Relaxed structures: Im-3m Na(100) on I4/mmm MoSi2(001)

5 cells of Na(100) on 9 of MoSi2(001), with [012] along [100]; the film is strained by +2.6% and +2.6% in the plane and −2.9% along its normal. The learned potential PET-MAD placed the film on the substrate, for up to three pairs of terminations. DFT then relaxed up to 6 Å on each side of the interface, with the rest of the substrate held and the rest of the film rigid, and the same atoms of each slab alone.

The interface (Mo27Na30Si54), relaxed in r2SCAN+rVV10:
111
Lattice="9.5937 0 0 0 9.5937 0 0 0 35.84" pbc="T T F"
Si 1.601 1.596 7.03
Si 4.799 1.596 7.03
Si 7.997 1.596 7.03
Si 1.601 4.794 7.03
Si 4.799 4.794 7.03
Si 7.997 4.794 7.03
Si 1.601 7.992 7.03
Si 4.799 7.992 7.03
Si 7.997 7.992 7.03
Mo 0 3.196 8.27
Mo 3.198 3.196 8.27
Mo 6.396 3.196 8.27
Mo 0 6.394 8.27
Mo 3.198 6.394 8.27
Mo 6.396 6.394 8.27
Mo 0 9.592 8.27
Mo 3.198 9.592 8.27
Mo 6.396 9.592 8.27
Si 1.599 1.598 9.526
Si 4.797 1.598 9.526
Si 7.995 1.598 9.526
Si 1.599 4.795 9.526
Si 4.797 4.795 9.526
Si 7.995 4.795 9.526
Si 1.599 7.993 9.526
Si 4.797 7.993 9.526
Si 7.995 7.993 9.526
Si 0 0 10.83
Si 3.198 0 10.83
Si 6.396 0 10.83
Si 0 3.198 10.83
Si 3.198 3.198 10.83
Si 6.396 3.198 10.83
Si 0 6.396 10.83
Si 3.198 6.396 10.83
Si 6.396 6.396 10.83
Mo 1.599 1.599 12.101
Mo 4.797 1.599 12.101
Mo 7.995 1.599 12.101
Mo 1.599 4.797 12.101
Mo 4.797 4.797 12.101
Mo 7.995 4.797 12.101
Mo 1.599 7.995 12.101
Mo 4.797 7.995 12.101
Mo 7.995 7.995 12.101
Si 0 0 13.401
Si 3.198 0 13.4
Si 6.396 0.001 13.401
Si 0 3.199 13.401
Si 3.198 3.198 13.4
Si 6.395 3.198 13.401
Si 0 6.396 13.401
Si 3.197 6.396 13.4
Si 6.396 6.396 13.401
Si 1.599 1.6 14.718
Si 4.795 1.598 14.72
Si 7.995 1.602 14.718
Si 1.601 4.799 14.72
Si 4.796 4.799 14.718
Si 7.993 4.796 14.718
Si 1.596 7.994 14.719
Si 4.798 7.997 14.718
Si 7.995 7.996 14.718
Mo 0.002 0.003 15.973
Mo 3.195 -0.001 15.976
Mo 6.395 0.003 15.979
Mo 0.004 3.2 15.977
Mo 3.198 3.198 15.975
Mo 6.391 3.197 15.976
Mo 0.001 6.395 15.978
Mo 3.198 6.399 15.978
Mo 6.394 6.396 15.972
Si 1.61 1.602 17.245
Si 7.994 1.608 17.238
Si 4.785 4.797 17.242
Si 7.994 4.789 17.234
Si 1.598 7.99 17.248
Si 4.794 8.005 17.244
Si 7.999 7.999 17.237
Si 4.784 1.589 17.25
Si 1.611 4.805 17.251
Na 9.592 0.026 19.295
Na 6.352 3.174 19.346
Na 6.396 6.395 19.262
Na 0.034 3.227 19.359
Na 3.199 3.195 19.375
Na 3.216 6.412 19.405
Na 9.592 6.411 19.393
Na 3.172 9.565 19.402
Na 6.4 9.586 19.405
Na 8.262 1.71 22.25
Na 7.572 4.873 22.154
Na 5.552 7.585 22.499
Na 4.148 1.439 22.609
Na 2.068 4.9 22.603
Na 0.566 8.405 22.571
Na 6.97 0.249 24.77
Na 1.214 2.168 24.77
Na 5.051 4.087 24.77
Na 8.889 6.005 24.77
Na 3.132 7.924 24.77
Na 4.08 1.194 26.792
Na 7.917 3.112 26.792
Na 2.161 5.031 26.792
Na 5.999 6.95 26.792
Na 0.242 8.869 26.792
Na 6.958 0.238 28.821
Na 1.202 2.157 28.821
Na 5.039 4.076 28.821
Na 8.877 5.995 28.821
Na 3.121 7.913 28.821

The strained slab of Im-3m Na(100) alone (Na30), relaxed in r2SCAN+rVV10:
30
Lattice="9.5937 0 0 0 9.5937 0 0 0 24" pbc="T T F"
Na 4.064 1.223 6.945
Na 7.9 3.133 6.944
Na 2.151 5.054 6.938
Na 5.976 6.982 6.94
Na 0.216 8.9 6.937
Na 6.939 0.264 9.009
Na 1.182 2.188 8.998
Na 5.024 4.102 8.99
Na 8.862 6.018 8.986
Na 3.104 7.941 8.989
Na 4.06 1.224 10.985
Na 7.901 3.147 10.985
Na 2.149 5.061 10.986
Na 5.98 6.971 10.989
Na 0.227 8.89 10.986
Na 6.946 0.264 13.013
Na 1.19 2.183 13.013
Na 5.027 4.102 13.013
Na 8.865 6.021 13.013
Na 3.108 7.939 13.013
Na 4.056 1.209 15.034
Na 7.893 3.128 15.034
Na 2.137 5.046 15.034
Na 5.975 6.965 15.034
Na 0.218 8.884 15.034
Na 6.934 0.254 17.063
Na 1.178 2.172 17.063
Na 5.016 4.091 17.063
Na 8.853 6.01 17.063
Na 3.097 7.928 17.063
